Relaxed structures: amorphous SiO2/HfO2 with an oxide layer of 50% Be and 50% Li

Each slab has the added oxide between SiO2 below and HfO2 above. Learned potentials melted, quenched and relaxed it. DFT then relaxed only its middle, for up to 12 steps.

A slab (Be4Hf24Li4O102Si24), relaxed in r2SCAN:
158
Lattice="10.5 0 0 0 10.5 0 0 0 27" pbc="T T F"
O 4.816 9.271 5.031
O 5.303 1.534 5.157
O 7.318 10.379 5.242
O 2.946 6.941 5.254
O 1.127 8.597 5.345
O 5.71 4.229 5.458
Si 5.718 0.02 5.605
O 1.994 0.681 5.674
O 5.503 6.865 5.739
Si 4.252 7.87 5.747
O 0.053 6.23 5.821
Si 1.434 7.113 5.94
O 9.991 10.393 5.948
Si 5.011 2.874 6.039
O 3.381 3.003 6.005
O 7.854 5.862 5.957
O 0.699 2.908 6.114
O 8.59 2.023 6.232
Si 6.28 5.552 6.245
Si 1.025 9.971 6.173
Si 8.499 0.38 6.254
Si 2.096 2.129 6.43
Si 9.253 5.872 6.789
Si 9.8 2.844 6.962
O 5.594 0.103 7.228
O 3.852 8.416 7.214
O 9.397 4.352 7.328
O 5.571 2.79 7.584
O 1.685 7.072 7.559
O 1.512 9.627 7.703
O 8.112 10.235 7.697
O 6.005 5.307 7.846
O 2.183 1.842 8.035
O 9.069 6.907 8.053
Si 2.499 8.381 8.095
O 10.091 1.973 8.298
Si 6.66 10.375 8.41
Si 5.738 3.947 8.723
O 6.208 9.002 9.109
Si 0.984 1.852 9.158
O 6.82 0.969 9.572
O 4.385 3.896 9.597
Si 9.204 7.394 9.61
O 7.014 3.693 9.675
O 2.903 8.21 9.673
O 9.743 8.934 9.67
O 0.972 0.483 9.994
O 1.098 3.076 10.253
O 10.211 6.439 10.371
O 7.739 7.408 10.416
Si 6.521 8.461 10.59
Si 10.339 10.052 10.693
O 3.563 5.888 10.902
O 9.11 0.616 10.997
Si 7.515 0.683 11.012
Si 3.576 7.503 10.992
Si 4.159 4.421 11.113
O 5.147 7.879 11.193
Si 6.968 3.602 11.275
O 6.924 9.756 11.551
Be 10.467 5.971 11.728
O 6.924 2.022 11.804
Si 1.432 3.538 11.773
O 5.603 4.266 11.825
O 8.256 4.37 11.831
O 3.095 3.501 11.955
O 0.459 9.396 11.998
O 1.089 5.058 12.191
O 2.744 7.808 12.352
Be 1.39 8.489 12.71
O 0.971 2.524 12.959
O 9.492 6.372 12.971
Si 8.389 5.134 13.269
O 4.463 1.518 13.623
O 7.092 5.927 13.72
O 8.414 1.372 13.754
O 4.423 5.628 13.955
O 0.93 7.712 14.001
Hf 6.386 1.707 14.1
Hf 2.617 6.128 14.132
Li 6.986 7.75 14.188
Hf 2.879 2.464 14.301
O 9.002 4.052 14.279
Si 9.869 7.351 14.325
Hf 10.011 2.073 14.506
Be 5.858 5.227 14.514
O 8.832 8.554 14.501
O 6.375 3.564 14.669
O 2.083 4.343 14.873
O 1.617 1.295 15.193
O 6.541 0.467 15.572
O 9.777 6.332 15.563
O 6.429 8.407 15.832
O 9.791 0.385 15.86
O 2.744 6.591 16.035
O 6.239 5.545 16.091
Hf 8.024 9.721 16.143
O 3.673 2.728 16.185
Li 1.021 9.797 16.189
O 9.529 2.957 16.319
Hf 7.794 4.115 16.278
Li 4.995 9.646 16.538
O 2.987 9.674 16.617
Li 5.185 3.771 16.897
Hf 2.466 4.439 17.007
Hf 2.877 1.14 17.33
O 6.797 2.809 17.265
O 0.783 8.219 17.332
Hf 6.46 7.084 17.353
Hf 9.934 6.846 17.512
O 8.301 8.134 17.487
Hf 10.072 1.511 17.569
O 1.432 2.743 17.567
Hf 2.817 7.895 17.559
O 8.177 5.448 17.837
O 4.764 7.997 17.826
O 8.079 0.443 17.889
O 4.812 0.686 17.888
O 4.16 4.987 17.886
O 1.011 5.496 17.939
O 1.075 0.258 17.978
Be 6.344 1.452 17.956
O 2.833 1.457 19.567
O 6.329 1.454 19.568
O 9.833 1.453 19.573
O 2.835 6.707 19.575
O 6.331 6.704 19.577
O 9.83 6.703 19.577
O 2.828 4.181 19.769
O 6.329 4.179 19.768
O 9.834 4.176 19.768
O 2.829 9.432 19.772
O 6.332 9.426 19.767
O 9.83 9.428 19.764
Hf 1.079 0.043 20.054
Hf 4.582 0.041 20.055
Hf 8.08 0.042 20.054
Hf 1.08 5.292 20.061
Hf 4.579 5.294 20.062
Hf 8.082 5.293 20.059
Hf 2.83 2.704 21.154
Hf 6.328 2.706 21.152
Hf 9.831 2.707 21.155
Hf 2.83 7.957 21.159
Hf 6.331 7.955 21.159
Hf 9.831 7.959 21.156
O 1.088 1.411 21.527
O 4.582 1.411 21.526
O 8.073 1.414 21.524
O 1.087 6.664 21.531
O 4.581 6.661 21.536
O 8.082 6.663 21.532
O 1.079 3.851 21.587
O 4.576 3.851 21.583
O 8.082 3.853 21.579
O 1.076 9.104 21.581
O 4.582 9.101 21.58
O 8.081 9.105 21.58

A slab (Be4Hf24Li4O102Si24), relaxed in r2SCAN:
158
Lattice="10.5 0 0 0 10.5 0 0 0 27" pbc="T T F"
O 3.835 1.949 5.094
O 5.42 7.312 5.093
O 4.566 9.791 5.176
O 4.214 4.76 5.341
O 7.179 9.641 5.254
O 2.009 0.063 5.527
O 2.869 7.014 5.631
O 0.617 8.298 5.584
O 9.753 10.49 5.586
Si 3.579 0.453 5.737
O 0.619 5.64 5.72
Si 5.799 8.831 5.659
Si 4.319 6.324 5.836
O 7.817 1.751 5.943
Si 3.627 3.347 5.94
Si 8.202 0.136 6.066
O 2.006 3.444 6.117
Si 0.658 9.84 6.082
O 9.778 3.491 6.228
Si 1.352 7.005 6.18
Si 0.667 4.243 6.55
Si 8.435 2.931 6.928
O 3.978 0.544 7.315
O 4.425 3.103 7.335
O 5.976 8.555 7.252
O 4.625 6.351 7.439
O 7.401 4.099 7.451
O 0.725 9.852 7.691
O 8.092 10.269 7.66
O 1.272 7.04 7.814
O 0.771 4.534 8.148
Si 4.677 1.736 8.174
O 8.822 2.155 8.295
Si 5.634 7.336 8.265
O 6.238 1.427 8.498
Si 7.788 0.97 8.709
O 6.863 6.361 8.714
Si 6.963 4.761 8.937
Si 1.492 5.756 8.896
O 2.93 5.053 9.303
Si 0.935 9.732 9.26
O 5.479 4.295 9.423
O 3.845 2.301 9.541
O 4.811 7.925 9.523
O 2.458 9.296 9.583
O 10.414 8.631 9.835
Si 3.992 3.988 9.936
O 4.694 0.021 10.048
O 0.511 0.628 10.013
O 8.275 0.57 10.196
O 7.925 4.497 10.189
O 0.721 6.157 10.247
Si 3.964 9.117 10.22
Be 3.908 1.142 10.69
Si 9.681 1.115 10.854
Si 0.172 7.508 10.966
O 9.643 2.673 11.159
O 3.884 3.803 11.526
O 9.341 7.384 11.805
O 3.755 8.767 11.804
O 1.355 8.058 11.943
O 3.226 1.008 11.996
Hf 8.465 4.05 12.047
O 3.412 6.217 12.135
O 9.793 0.331 12.305
Li 1.813 10.262 12.338
Be 4.07 4.955 12.517
Si 2.832 7.619 12.532
Li 2.726 2.681 12.772
Li 8.866 9.037 12.795
O 7.059 3.042 12.903
O 7.306 5.938 12.869
Be 8.908 6.566 13.043
Be 4.018 0.697 13.284
O 9.73 5.202 13.311
O 5.768 0.555 13.492
O 5.898 8.262 13.683
Si 10.182 1.061 13.761
O 10.066 2.675 13.783
O 4.745 4.551 13.895
O 1.216 0.609 13.975
Si 6.912 7.002 14.035
O 2.614 7.756 14.109
Hf 5.699 2.609 14.238
O 8.418 7.656 14.175
O 3.75 1.924 14.267
O 2.28 4.332 14.395
Si 5.452 9.678 14.351
O 3.849 9.961 14.458
O 9.019 0.453 14.707
Hf 0.321 4.279 14.768
Si 3.687 4.645 15.181
O 6.435 6.343 15.446
Hf 2.549 0.789 15.641
O 0.654 6.259 15.795
O 6.187 9.735 15.829
O 6.702 2.118 15.898
Li 9.037 7.636 15.868
O 1.394 2.402 15.968
Hf 2.308 7.582 16.009
O 4.469 3.54 16.134
O 3.537 5.959 16.077
O 1.434 9.571 16.111
Hf 7.975 0.374 16.374
O 9.845 4.052 16.535
O 8.936 9.179 16.87
O 4.12 0.897 17.112
O 3.702 8.47 17.143
O 8.591 6.349 17.294
Hf 6.675 6.13 17.367
O 9.411 1.126 17.493
Hf 5.475 2.473 17.538
Hf 0.326 2.567 17.623
Hf 10.465 5.843 17.637
Hf 5.134 9.569 17.669
Hf 0.167 9.693 17.661
O 0.963 7.731 17.991
O 6.586 0.755 18.101
O 6.47 4.233 18.084
O 6.382 7.937 18.128
O 1.377 0.822 18.153
O 1.226 4.334 18.215
O 0.034 2.556 19.78
O 5.279 2.572 19.779
O 0.038 6.059 19.781
O 5.283 6.062 19.779
O 0.031 9.565 19.774
O 5.281 9.559 19.772
O 2.558 2.566 19.978
O 7.808 2.565 19.973
O 2.561 6.063 19.974
O 7.813 6.06 19.968
O 2.558 9.564 19.967
O 7.805 9.561 19.978
Hf 1.443 0.813 20.261
Hf 6.695 0.814 20.26
Hf 1.445 4.314 20.266
Hf 6.692 4.314 20.263
Hf 1.445 7.814 20.258
Hf 6.694 7.809 20.26
Hf 4.029 2.565 21.364
Hf 9.279 2.561 21.362
Hf 4.03 6.064 21.364
Hf 9.278 6.06 21.361
Hf 4.029 9.563 21.355
Hf 9.281 9.56 21.36
O 0.072 0.809 21.734
O 5.321 0.815 21.727
O 0.072 4.309 21.736
O 5.323 4.317 21.738
O 0.072 7.816 21.728
O 5.323 7.814 21.731
O 2.882 0.812 21.786
O 8.132 0.814 21.788
O 2.881 4.317 21.795
O 8.131 4.314 21.79
O 2.882 7.817 21.785
O 8.132 7.807 21.788

A slab (Be4Hf24Li4O102Si24), relaxed in r2SCAN:
158
Lattice="10.5 0 0 0 10.5 0 0 0 27" pbc="T T F"
O 3.696 0.195 5.012
O 1.957 2.213 5.05
O 0.95 10.071 5.099
O 6.264 9.827 5.212
O 7.103 7.134 5.386
O 8.821 9.131 5.395
Si 2.177 0.62 5.472
O 6.562 4.452 5.48
O 9.173 5.46 5.476
O 1.336 4.87 5.566
O 0.394 7.495 5.727
O 3.919 3.954 5.825
Si 7.304 8.705 5.84
Si 5.102 0.3 5.869
Si 2.313 3.588 5.916
Si 7.601 5.665 5.923
Si 10.387 9.056 5.883
O 5.554 1.892 5.988
Si 0.138 5.901 6.077
Si 5.445 3.518 6.283
O 2.238 0.575 7.081
O 10.259 9.547 7.426
O 4.855 10.169 7.353
O 2.057 3.175 7.464
O 7.612 5.646 7.545
O 6.982 8.707 7.454
O 0.058 5.784 7.691
O 5.776 3.847 7.873
Si 1.889 1.726 8.148
O 2.906 5.467 8.197
Si 5.565 8.991 8.219
O 4.657 7.613 8.258
O 0.335 1.472 8.545
Si 6.919 4.729 8.677
Si 1.32 5.781 8.809
Si 10.296 10.442 8.754
Si 3.492 6.733 9.048
O 8.693 0.153 9.131
O 1.967 7.322 9.235
O 2.824 1.608 9.477
O 7.564 3.456 9.546
O 5.983 9.711 9.609
O 6.781 5.925 9.791
O 0.537 9.659 9.916
O 0.887 4.894 10.005
Si 7.538 10.037 10.048
O 4.152 6.258 10.473
O 7.981 8.533 10.485
Si 7.47 7.001 10.836
Si 7.423 2.634 10.931
Li 9.948 4.792 10.941
O 7.173 0.928 10.985
Si 2.803 1.557 11.088
O 8.738 6.272 11.477
Si 0.701 9.809 11.519
O 1.597 0.669 11.688
O 4.187 0.926 11.724
O 6.017 2.836 11.732
O 2.61 3.01 11.802
O 8.652 3.114 11.828
O 6.201 7.331 11.827
Si 4.787 6.485 11.94
Be 5.71 1.258 12.029
O 1.56 8.556 12.054
O 9.8 9.947 12.252
Li 4.737 9.388 12.473
Be 5.192 3.666 12.737
O 3.868 7.56 12.71
O 5.148 5.182 12.829
O 0.252 3.86 12.878
Be 8.913 6.392 13.004
Si 1.819 3.539 13.146
Si 9.191 3.647 13.3
Si 2.529 8.292 13.322
Be 9.061 9.196 13.31
O 5.87 0.516 13.49
O 8.555 5.072 13.719
O 8.991 7.704 13.748
O 3.238 9.723 13.697
O 2.56 4.758 13.816
O 4.636 2.898 13.943
Hf 3.672 1.105 14.13
O 1.929 2.245 14.222
O 8.863 2.603 14.43
O 8.176 9.858 14.397
O 1.766 7.58 14.498
Li 6.936 5.469 14.663
Si 6.833 0.129 14.774
Hf 4.125 4.605 15.161
O 4.186 6.519 15.411
O 5.962 9.611 15.707
Hf 8.747 8.004 15.801
O 7.113 1.273 15.918
O 3.289 0.98 16.03
O 6.003 4.475 16.032
O 10.457 9.093 16.012
O 10.135 6.575 16.105
O 6.988 6.934 16.063
O 10.417 1.211 16.277
Hf 1.697 2.407 16.436
Hf 8.84 2.476 16.422
Hf 1.459 7.835 16.461
Hf 5.097 7.851 16.532
O 3.287 8.741 16.461
O 0.171 3.704 16.649
O 3.002 3.923 16.63
O 8.333 9.337 17.367
O 8.373 4.1 17.505
Hf 6.836 5.445 17.597
Hf 6.623 0.113 17.72
Hf 10.148 5.365 17.683
Hf 10.18 10.305 17.671
Hf 3.352 10.324 17.782
Li 3.189 5.318 17.988
O 1.461 6.398 17.996
O 1.456 9.319 17.987
O 8.518 1.291 18.141
O 5.115 6.478 18.08
O 5.152 9.226 18.092
O 5.024 1.259 18.162
O 1.734 1.41 18.155
O 8.528 6.562 18.175
O 3.284 0.108 19.808
O 6.788 0.108 19.808
O 10.287 0.108 19.809
O 3.291 5.359 19.808
O 6.793 5.358 19.805
O 10.289 5.357 19.807
O 3.292 2.635 20.008
O 6.794 2.637 20.005
O 10.291 2.636 20.006
O 3.291 7.887 20.002
O 6.79 7.886 20
O 10.291 7.886 20.003
Hf 1.54 1.524 20.294
Hf 5.044 1.526 20.293
Hf 8.541 1.523 20.294
Hf 1.541 6.775 20.29
Hf 5.04 6.774 20.288
Hf 8.541 6.774 20.287
Hf 3.292 4.11 21.395
Hf 6.794 4.113 21.392
Hf 10.291 4.11 21.394
Hf 3.29 9.361 21.393
Hf 6.789 9.358 21.392
Hf 10.289 9.36 21.393
O 1.538 0.155 21.767
O 5.038 0.156 21.764
O 8.539 0.157 21.769
O 1.541 2.964 21.822
O 5.045 2.966 21.819
O 8.542 2.967 21.819
O 1.542 5.405 21.763
O 5.044 5.406 21.762
O 8.541 5.409 21.765
O 1.54 8.215 21.815
O 5.041 8.214 21.816
O 8.538 8.215 21.812

A slab (Be4Hf24Li4O102Si24), relaxed in r2SCAN:
158
Lattice="10.5 0 0 0 10.5 0 0 0 28" pbc="T T F"
O 8.274 3.358 5.449
O 6.327 1.685 5.53
O 5.627 4.313 5.764
O 10.084 5.055 5.858
O 4.597 10.316 5.89
O 1.891 0.118 5.989
Si 6.782 3.162 6.02
O 0.167 2.249 6.163
Si 9.652 3.538 6.304
O 1.067 7.062 6.311
O 9.02 7.674 6.33
O 9.786 10.264 6.29
O 7.184 9.766 6.392
Si 5.993 0.391 6.458
O 3.271 8.268 6.53
O 3.303 5.57 6.605
Si 3.222 9.884 6.61
Si 0.534 0.724 6.692
Si 10.114 6.482 6.668
Si 8.67 9.215 6.821
Si 4.653 4.762 7.03
Si 2.508 6.942 7.022
O 6.888 3.154 7.649
O 4.352 3.371 7.866
O 9.363 3.619 7.888
O 5.704 0.952 7.982
O 5.41 5.811 7.995
O 3.261 10.345 8.162
O 0.81 0.624 8.322
O 9.987 6.098 8.26
O 8.748 9.251 8.442
Si 5.638 2.513 8.455
O 2.224 7.022 8.615
Si 9.175 4.836 8.927
O 6.569 7.898 8.94
Si 2.168 0.381 9.212
O 7.698 5.417 9.191
Si 6.348 6.304 9.195
Si 7.618 8.978 9.578
O 2.501 1.893 9.789
O 5.761 2.72 10.026
O 2.562 4.75 10.004
Si 2.293 6.387 10.087
Li 10.121 7.737 10.265
O 7.095 10.326 10.319
O 9.708 4.427 10.383
O 2.056 9.75 10.433
O 5.655 5.956 10.575
O 3.498 7.393 10.601
Si 2.462 3.26 10.707
O 0.989 6.764 10.9
O 8.445 8.513 10.959
Si 3.098 8.777 11.331
O 4.359 9.745 11.547
Si 5.309 2.817 11.582
O 1.12 3.222 11.617
O 3.732 3.148 11.693
Si 7.851 9.917 11.775
Si 10.229 4.012 11.854
Si 5.925 5.657 12.129
O 8.993 0.325 12.343
O 5.63 1.442 12.305
O 6.111 4.025 12.31
O 9.197 3.038 12.668
O 7.234 6.329 12.68
Li 0.999 6.868 12.726
O 2.628 8.122 12.82
O 6.643 9.622 12.836
Si 5.192 10.454 12.768
O 10.425 5.297 12.856
O 4.582 6.154 12.864
Be 9.573 1.469 13.169
Si 3.459 6.929 13.703
Be 8.145 3.538 13.794
Be 7.628 6.319 14.125
O 4.45 10.334 14.141
O 2.384 5.83 14.17
O 0.109 1.425 14.295
O 8.509 4.989 14.496
Si 10.118 5.314 14.487
O 7.517 2.459 14.593
Li 5.814 8.839 14.67
O 4.158 7.666 14.937
Li 2.804 0.006 14.959
O 0.567 4.148 15.139
O 10.473 6.757 15.126
O 7.211 7.37 15.103
Be 2.039 4.716 15.155
Hf 0.168 2.017 16.096
O 8.975 0.83 16.357
O 2.298 1.439 16.406
O 2.724 4.155 16.43
Hf 7.368 2.227 16.489
O 2.133 9.183 16.51
O 5.509 1.248 16.583
O 9.157 3.349 16.735
O 5.73 3.735 16.659
O 5.725 9.121 16.67
Hf 0.548 7.745 16.888
Hf 3.947 7.985 16.886
O 9.182 8.59 16.896
Hf 3.982 2.51 17.005
Hf 7.267 7.725 16.99
O 2.445 6.76 17.421
O 5.332 6.694 17.558
O 7.75 5.945 17.768
O 0.161 6.044 17.879
O 0.352 0.944 18.021
Hf 9.118 10.283 18.111
Hf 9.235 4.629 18.23
Hf 5.914 4.917 18.204
Hf 2.059 4.967 18.197
Hf 2.12 10.491 18.15
Hf 5.674 10.465 18.216
O 7.426 0.968 18.305
O 3.857 1.156 18.504
O 3.946 3.941 18.643
O 0.557 8.956 18.645
O 3.902 9.093 18.632
O 7.448 3.646 18.743
O 0.566 3.684 18.683
O 7.369 8.978 18.707
O 2.205 4.926 20.332
O 5.706 4.93 20.333
O 9.197 4.93 20.334
O 2.205 10.175 20.327
O 5.706 10.178 20.329
O 9.196 10.179 20.328
O 2.208 2.399 20.523
O 5.71 2.401 20.528
O 9.207 2.403 20.526
O 2.207 7.649 20.525
O 5.707 7.651 20.529
O 9.206 7.652 20.526
Hf 0.458 3.514 20.814
Hf 3.958 3.515 20.814
Hf 7.457 3.519 20.817
Hf 0.458 8.763 20.81
Hf 3.959 8.764 20.811
Hf 7.457 8.768 20.814
Hf 2.208 0.927 21.91
Hf 5.708 0.928 21.914
Hf 9.207 0.929 21.912
Hf 2.208 6.178 21.915
Hf 5.708 6.179 21.918
Hf 9.206 6.18 21.917
O 0.459 2.075 22.339
O 3.957 2.074 22.34
O 7.459 2.076 22.34
O 0.456 4.884 22.285
O 3.958 4.884 22.288
O 7.455 4.886 22.296
O 0.458 7.326 22.34
O 3.957 7.326 22.342
O 7.459 7.327 22.343
O 0.455 10.133 22.28
O 3.957 10.133 22.282
O 7.456 10.135 22.29

A slab (Be4Hf24Li4O102Si24), relaxed in r2SCAN:
158
Lattice="10.5 0 0 0 10.5 0 0 0 28" pbc="T T F"
O 10.432 10.447 5.253
O 2.629 0.649 5.354
O 0.204 5.222 5.351
O 7.85 9.579 5.376
O 0.784 2.546 5.531
O 2.8 4.302 5.47
O 8.093 5.905 5.542
O 5.471 4.987 5.582
O 6.049 7.687 5.735
O 9.876 7.841 5.704
O 5.212 10.276 5.75
Si 1.084 0.961 5.834
Si 1.238 4.073 5.932
Si 9.383 9.387 5.946
Si 6.55 6.152 6.049
O 4.524 2.376 6.066
Si 9.622 6.257 6.051
Si 6.425 9.243 6.134
Si 4.026 0.804 6.222
Si 4.257 4.004 6.166
O 1.032 0.646 7.422
O 1.184 4.244 7.544
O 6.723 6.075 7.643
O 9.28 9.691 7.551
O 4.113 4.438 7.723
O 9.85 6.064 7.67
O 6.734 9.429 7.736
O 3.598 0.367 7.755
Si 2.177 0.593 8.544
O 4.353 7.364 8.46
Si 8.024 10.09 8.499
O 7.815 1.216 8.59
Si 0.467 5.274 8.564
Li 0.561 8.752 8.595
O 5.628 2.714 8.869
Si 5.702 6.592 8.88
Be 3.703 8.703 9.041
O 2.192 9.541 9.085
Si 4.617 3.979 9.181
O 1.146 6.615 9.335
O 1.959 1.848 9.448
Si 6.785 1.907 9.707
O 0.56 4.189 9.835
O 5.419 5.227 9.76
O 4.79 9.419 9.767
O 6.677 7.364 9.933
O 8.38 9.704 10.002
O 3.295 3.834 10.165
Si 1.795 3.201 10.273
O 0.015 8.619 10.481
O 7.573 2.955 10.638
O 6.124 0.872 10.784
Si 1.032 7.389 10.826
O 10.32 0.835 11.071
Si 9.605 9.845 11.074
Si 5.323 9.983 11.1
O 2.353 8.089 11.423
Si 6.809 7.402 11.533
O 1.565 2.695 11.822
O 0.352 6.308 11.827
O 8.278 6.812 11.887
O 6.476 9.014 11.913
Si 7.798 3.281 12.218
O 9.101 4.275 12.174
O 4.124 10.115 12.159
Si 0.764 1.297 12.355
O 5.682 6.575 12.35
Si 9.437 5.834 12.497
O 1.677 0.003 12.607
Si 2.774 9.258 12.592
O 9.144 9.651 12.556
O 6.555 4.131 12.842
Li 2.495 4.14 12.951
O 7.967 1.939 13.105
Si 5.644 5.342 13.419
O 0.056 1.85 13.723
O 4.141 4.817 13.682
Hf 7.548 9.917 13.751
O 2.958 8.489 13.929
O 9.575 5.886 14.1
Be 8.96 1.756 14.324
O 7.849 8.137 14.285
Li 4.514 8.481 14.736
O 1.724 4.72 14.769
O 6.282 5.909 14.823
Be 3.27 5.011 14.929
O 5.861 9.92 14.899
O 8.533 0.391 15.179
Hf 8.303 6.642 15.435
O 2.387 2.086 15.472
Hf 0.614 3.052 15.47
O 9.034 2.729 15.595
Li 7.119 3.383 16.115
O 3.501 5.823 16.188
Hf 1.37 6.224 16.365
O 1.733 8.29 16.388
O 9.858 7.055 16.734
O 4.758 8.013 16.691
O 7.735 5.155 16.798
Hf 5.956 9.82 16.817
O 0.272 4.532 16.943
Hf 5.55 5.978 16.884
O 7.256 7.855 16.88
O 5.411 3.985 16.956
Hf 8.872 1.128 17.109
O 6.443 1.379 17.118
O 0.426 1.665 17.054
Be 0.77 9.23 17.132
Hf 2.433 1.18 17.173
O 9.854 9.715 17.316
O 4.033 10.387 17.271
Hf 3.223 8.397 17.87
O 3.174 2.647 18.231
Hf 9.11 4.593 18.187
O 2.007 6.588 18.217
Hf 8.763 8.207 18.161
O 1.734 9.89 18.218
Hf 5.202 2.621 18.315
O 8.552 2.709 18.313
O 7.536 9.954 18.323
O 5.661 6.266 18.831
O 8.586 6.399 19.063
O 5.002 8.776 19.501
O 0.155 4.616 19.773
O 0.077 8.18 19.837
O 5.415 3.821 19.927
O 2.648 8.18 19.945
O 0.23 1.099 19.957
O 5.46 1.214 20.002
O 2.726 4.718 20.004
O 2.665 1.062 20.09
Hf 1.825 2.926 20.232
Hf 6.652 9.875 20.238
O 7.92 4.419 20.294
Hf 1.619 6.38 20.25
Hf 1.537 9.877 20.314
Hf 6.861 6.245 20.421
O 7.896 8.271 20.465
O 7.971 0.786 20.89
Hf 6.773 2.724 21.38
Hf 4.135 8.153 21.359
Hf 9.499 4.604 21.478
Hf 4.255 4.854 21.513
Hf 9.558 7.946 21.516
Hf 4.187 0.967 21.612
Hf 9.732 1.267 21.611
O 3.412 2.931 21.682
O 0.496 2.93 21.757
O 0.305 6.356 21.82
O 2.992 6.471 21.848
O 5.484 6.683 21.795
O 5.431 9.69 21.808
O 8.365 6.296 21.939
O 2.881 9.813 21.921
O 10.404 9.841 21.964
O 8.583 2.876 22.32
O 5.944 4.209 22.299
O 5.713 1.657 22.619

A slab (Be4Hf24Li4O102Si24), relaxed in r2SCAN:
158
Lattice="10.5 0 0 0 10.5 0 0 0 28" pbc="T T F"
O 8.019 7.15 5.443
O 6.321 9.27 5.548
O 5.318 6.712 5.694
O 4.869 4.063 5.835
O 8.17 0.663 5.898
Si 6.573 7.713 6.021
O 5.598 1.404 6.07
O 0.346 6.641 6.09
O 3.066 2.214 6.248
Si 6.651 0.181 6.335
O 2.818 5.676 6.341
Si 4.449 5.534 6.435
O 0.367 1.914 6.486
Si 9.285 6.987 6.481
Si 4.62 2.615 6.568
O 8.524 3.012 6.667
Si 9.27 1.555 6.763
O 1.88 10.378 6.813
Si 1.857 1.486 7.045
Si 1.638 6.504 7.092
O 9.398 8.479 7.133
O 8.886 5.684 7.363
O 2.342 7.92 7.411
O 6.735 7.722 7.64
Si 8.494 4.187 7.78
O 6.513 10.289 7.933
O 4.791 5.529 8.03
Si 1.972 9.331 8.046
O 9.37 0.597 8.086
O 4.869 2.918 8.169
Si 9.541 9.507 8.389
O 7.057 4.287 8.48
O 2.27 1.735 8.633
O 1.124 5.967 8.558
O 9.59 3.572 8.808
Si 5.484 4.293 8.825
Si 6.81 8.898 8.75
O 0.569 9.319 8.883
O 3.149 9.835 9.038
O 8.316 9.031 9.384
O 5.6 8.778 9.774
Si 1.883 1.887 10.194
Si 1.344 5.888 10.181
Si 4.256 9.57 10.195
Si 9.848 3.517 10.393
O 5.251 4.316 10.41
O 0.399 2.299 10.552
O 2.766 5.395 10.697
O 0.165 4.887 10.753
O 4.741 0.484 10.894
O 3.163 2.766 10.899
O 0.909 7.247 10.957
O 2.214 0.643 11.22
Be 3.83 4.381 11.166
O 8.582 3.583 11.326
Li 6.757 3.568 11.354
O 3.691 8.633 11.388
Si 3.619 1.337 11.693
Li 9.083 5.399 11.688
O 5.867 7.477 12.279
Si 4.463 8.158 12.724
Hf 1.469 7.299 12.852
O 6.251 2.854 13.017
O 4.131 4.376 13.01
O 8.121 6.121 13.008
O 3.943 1.71 13.208
Si 7.098 7.341 13.303
O 1.893 9.162 13.279
O 3.53 7.041 13.404
O 7.702 8.82 13.472
Si 4.786 3.053 13.688
O 1.82 5.392 13.759
O 4.766 9.394 13.774
Be 7.261 2.242 13.971
Be 3.461 5.512 13.96
O 0.08 7.623 14.198
O 9.598 10.334 14.416
O 7.17 0.799 14.53
Si 8.072 9.929 14.607
O 10.017 4.554 14.667
O 6.522 6.736 14.719
Hf 8.188 5.088 14.843
Hf 0.789 9.399 14.843
Si 1.106 4.565 14.95
O 1.756 3.082 15.088
O 7.613 3.228 15.135
Si 4.269 9.852 15.241
O 2.81 0.036 15.346
O 4.867 2.995 15.335
O 3.798 5.527 15.566
O 7.711 9.165 16.044
O 4.483 8.479 16.209
O 5.127 0.329 16.259
O 1.27 5.432 16.363
O 1.493 8.224 16.442
Hf 2.181 1.748 16.53
O 0.675 0.302 16.576
Hf 6.673 1.775 16.575
O 8.107 5.989 16.64
Hf 6.569 7.325 16.661
Hf 2.997 6.955 16.898
O 8.512 1.136 16.962
Hf 4.596 4.296 17.043
Li 9.934 6.799 17.184
Be 10.062 1.326 17.353
O 0.467 2.635 17.453
O 3.028 3.22 17.631
O 6.305 3.429 17.563
O 5.268 6.166 17.552
O 9.806 8.54 17.977
Hf 1.149 9.463 18.131
Hf 4.679 9.728 18.135
Hf 8.269 9.842 18.07
Hf 1.156 4.406 18.162
O 6.491 8.583 18.233
O 2.903 0.494 18.297
Li 8.333 4.662 18.272
O 3.077 8.435 18.396
O 6.384 0.629 18.454
O 2.784 5.72 18.457
O 10.066 5.511 18.562
O 10.031 0.447 18.68
O 1.202 4.573 20.206
O 4.697 4.574 20.208
O 8.207 4.576 20.208
O 1.197 9.824 20.2
O 4.707 9.825 20.201
O 8.202 9.826 20.201
O 1.206 1.852 20.389
O 4.7 1.853 20.394
O 8.203 1.852 20.394
O 1.203 7.098 20.398
O 4.702 7.1 20.396
O 8.2 7.101 20.396
Hf 2.952 0.734 20.679
Hf 6.452 0.735 20.682
Hf 9.954 0.733 20.681
Hf 2.952 5.981 20.691
Hf 6.451 5.984 20.688
Hf 9.951 5.982 20.691
Hf 1.204 3.317 21.787
Hf 4.701 3.317 21.789
Hf 8.205 3.317 21.787
Hf 1.202 8.568 21.785
Hf 4.703 8.569 21.785
Hf 8.202 8.572 21.786
O 2.95 9.858 22.148
O 2.952 2.164 22.214
O 6.452 2.171 22.21
O 9.956 2.168 22.207
O 2.948 4.608 22.164
O 6.452 4.611 22.159
O 9.957 4.61 22.165
O 2.954 7.418 22.217
O 6.45 7.421 22.214
O 9.95 7.42 22.213
O 6.454 9.864 22.157
O 9.951 9.862 22.156
